Relaxed structures: amorphous SiO2/HfO2 with an oxide layer of 75% Nd and 25% Ac

Each slab has the added oxide between SiO2 below and HfO2 above. Learned potentials melted, quenched and relaxed it. DFT then relaxed only its middle, for up to 12 steps.

A slab (Ac2Hf24Nd6O108Si24), relaxed in r2SCAN:
164
Lattice="10.5 0 0 0 10.5 0 0 0 30" pbc="T T F"
O 0.847 8.879 5.324
O 0.932 1.259 5.54
O 0.265 6.257 5.651
O 2.784 7.264 5.667
Si 1.23 7.497 6.095
O 1.045 3.868 6.245
Si 0.783 10.255 6.176
O 8.918 4.305 6.314
O 5.348 8.243 6.277
O 4.71 5.647 6.404
Si 4.135 7.156 6.524
Si 10.377 4.962 6.558
Si 1.398 2.364 6.669
O 9.794 10.191 6.772
O 8.168 1.87 6.895
O 2.973 2.084 6.971
O 4.761 0.127 7.061
O 6.418 3.913 7.092
O 2.071 10.156 7.194
Si 7.937 3.423 7.269
Si 5.804 9.42 7.345
O 7.31 9.97 7.277
Si 8.584 0.428 7.519
Si 3.33 0.616 7.6
Si 5.347 4.935 7.72
O 1.03 7.616 7.724
O 0.608 2.029 8.05
O 10.328 5.417 8.12
O 3.703 7.353 8.082
O 4.253 4.157 8.629
O 5.888 6.121 8.742
O 8.192 3.64 8.842
O 5.713 8.797 8.849
Si 0.256 6.779 8.889
O 9.165 0.664 9.041
Si 4.938 7.411 9.139
O 3.46 0.611 9.208
Si 0.937 2.285 9.652
Si 8.671 2.258 9.746
O 9.451 7.416 9.672
O 2.151 3.322 9.838
O 1.366 6.558 10.048
Si 3.688 3.765 10.115
O 10.093 2.812 10.343
O 2.293 9.006 10.364
Si 2.64 0.068 10.474
O 1.271 0.933 10.505
O 4.606 7.415 10.696
O 7.608 2.024 10.872
O 4.464 2.632 10.988
O 3.683 5.038 11.11
Si 1.667 7.737 11.114
Si 9.287 7.645 11.276
O 3.454 0.348 11.823
Si 4.011 6.427 11.822
O 0.273 8.14 11.802
O 8.296 8.806 11.845
O 8.938 6.3 12.142
Si 4.309 1.695 12.334
O 2.603 7.147 12.292
O 5.658 1.105 12.989
O 9.81 0.113 13.084
Nd 7.924 1.774 13.061
O 4.959 6.396 13.082
Si 8.815 9.382 13.311
O 3.411 2.263 13.536
Si 9.085 6.358 13.779
Nd 1.312 1.26 13.874
O 9.873 2.83 13.858
O 9.418 8.007 14.051
O 10.371 5.441 14.214
O 7.705 9.946 14.357
O 2.558 9.897 14.537
O 7.821 6.112 14.693
Si 4.832 6.578 14.71
Si 10.494 3.899 14.902
Nd 4.858 10.279 14.885
O 1.531 3.457 15.053
Ac 1.371 7.922 15.059
O 5.477 8.015 15.106
O 7.425 2.507 15.213
O 3.267 6.486 15.211
O 5.395 5.206 15.322
O 0.293 0.493 15.989
Nd 7.7 8.087 16.262
Nd 8.521 1.121 16.449
O 9.796 3.809 16.374
Ac 3.403 4.234 16.351
Nd 7.351 4.524 16.375
O 9.938 7.083 16.448
O 6.385 10.359 16.843
O 3.616 0.277 16.864
O 5.562 3.431 17.286
Hf 1.672 0.174 17.39
O 6.557 6.617 17.547
O 1.31 8.673 17.503
O 1.423 5.278 18.14
O 1.306 2.111 18.152
Hf 0 7.214 18.3
Hf 5.08 0.082 18.403
O 8.951 2.284 18.389
O 8.962 8.601 18.375
Hf 0.07 3.702 18.536
O 9.245 5.398 18.544
O 3.97 8.737 18.574
O 3.859 1.89 18.748
O 4.195 5.334 18.748
Hf 5.33 7.211 19.006
Hf 5.232 3.336 19.183
O 6.307 9.135 19.277
O 6.313 1.48 19.368
O 1.614 0 19.53
O 1.51 7.218 19.902
O 6.909 3.898 20.036
Hf 2.573 5.42 20.025
Hf 2.459 1.862 20.111
Hf 8.072 1.998 20.147
Hf 8.049 8.778 20.146
O 1.424 3.683 20.159
Hf 8.187 5.446 20.233
Hf 2.715 8.871 20.158
O 6.805 6.909 20.306
O 3.915 0.092 20.641
O 8.849 0.141 20.578
O 9.351 3.638 20.615
O 9.341 7.172 20.627
O 3.874 3.625 20.689
O 3.969 7.123 20.657
O 2.774 1.891 22.286
O 8.021 1.889 22.282
O 2.769 5.383 22.288
O 8.018 5.383 22.289
O 2.772 8.882 22.289
O 8.021 8.88 22.288
O 0.047 1.886 22.482
O 5.298 1.885 22.478
O 0.044 5.385 22.491
O 5.295 5.383 22.485
O 0.046 8.882 22.485
O 5.296 8.883 22.482
Hf 4.184 0.135 22.771
Hf 9.435 0.134 22.769
Hf 4.181 3.634 22.77
Hf 9.431 3.634 22.775
Hf 4.181 7.132 22.772
Hf 9.432 7.134 22.778
Hf 1.519 1.885 23.87
Hf 6.769 1.885 23.866
Hf 1.518 5.383 23.874
Hf 6.766 5.383 23.873
Hf 1.517 8.883 23.873
Hf 6.767 8.882 23.87
O 2.812 0.136 24.241
O 8.06 0.137 24.236
O 2.81 3.634 24.244
O 8.06 3.633 24.246
O 2.809 7.133 24.243
O 8.059 7.134 24.248
O 0.371 0.135 24.296
O 5.621 0.136 24.296
O 0.369 3.632 24.302
O 5.619 3.633 24.295
O 0.369 7.136 24.305
O 5.619 7.135 24.298
